Relaxed crystal structures

TiS2 (I-42d), relaxed in HSE06:
{"group": "I-42d", "cell": {"a": 5.739, "c": 9.912}, "sites": [["Ti", "4a", 0, 0, 0], ["S", "8d", 0.2149, 0.25, 0.125]]}

SiTe2 (I-42d), relaxed in HSE06:
{"group": "I-42d", "cell": {"a": 6.475, "c": 9.902}, "sites": [["Si", "4a", 0, 0, 0], ["Te", "8d", 0.2287, 0.25, 0.125]]}

CS2 (I-42d), relaxed in HSE06:
{"group": "I-42d", "cell": {"a": 5.034, "c": 7.33}, "sites": [["C", "4a", 0, 0, 0], ["S", "8d", 0.1941, 0.25, 0.125]]}

BeP2 (I-42d), relaxed in HSE06:
{"group": "I-42d", "cell": {"a": 3.595, "c": 13.11}, "sites": [["Be", "4a", 0, 0, 0], ["P", "8d", 0.3094, 0.25, 0.125]]}

GeSiSe4 (I-4), relaxed in HSE06:
{"group": "I-4", "cell": {"a": 5.954, "c": 9.332}, "sites": [["Si", "2a", 0, 0, 0], ["Ge", "2c", 0, 0.5, 0.25], ["Se", "8g", 0.2277, 0.2419, 0.1214]]}
